Relaxed structures: Imm2 Cu2SnTe3(010) on Fd-3m Ca2Ta2O7(110)

3 cells of Cu2SnTe3(010) on 1 of Ca2Ta2O7(110), with [10-1] along [1-10]; the film is strained by −0.4% and −2.3% in the plane and +1.2% along its normal. The learned potential PET-MAD placed the film on the substrate, for up to three pairs of terminations. DFT then relaxed up to 6 Å on each side of the interface, with the rest of the substrate held and the rest of the film rigid, and the same atoms of each slab alone.

The strained slab of Imm2 Cu2SnTe3(010) alone (12 Cu, 6 Sn and 18 Te atoms), relaxed in r2SCAN+rVV10:
36
Lattice="7.3624 0 0 0 10.412 0 0 0 25.6" pbc="T T F"
Te 3.281 2.037 7.075
Te 0.828 5.508 7.075
Te 5.737 8.978 7.075
Cu 5.396 0.929 7.843
Cu 2.942 4.399 7.843
Cu 0.488 7.87 7.843
Sn 2.235 1.308 9.5
Sn 7.144 4.779 9.499
Sn 4.69 8.25 9.499
Te 6.84 1.962 9.604
Te 4.386 5.433 9.604
Te 1.932 8.903 9.605
Cu 5.757 1.196 11.788
Cu 3.303 4.667 11.787
Cu 0.849 8.137 11.788
Te 3.41 2.138 11.879
Te 0.956 5.609 11.879
Te 5.864 9.08 11.879
Te 7.098 2.148 13.729
Te 4.644 5.619 13.729
Te 2.19 9.09 13.729
Cu 2.084 1.207 13.848
Cu 6.992 4.677 13.848
Cu 4.538 8.148 13.848
Te 3.168 1.963 16.042
Te 0.714 5.434 16.042
Te 5.622 8.905 16.042
Sn 5.924 1.31 16.12
Sn 3.47 4.781 16.12
Sn 1.016 8.252 16.12
Cu 1.713 0.92 17.805
Cu 6.621 4.391 17.805
Cu 4.167 7.862 17.805
Te 6.95 2.021 18.564
Te 4.495 5.492 18.564
Te 2.041 8.962 18.564
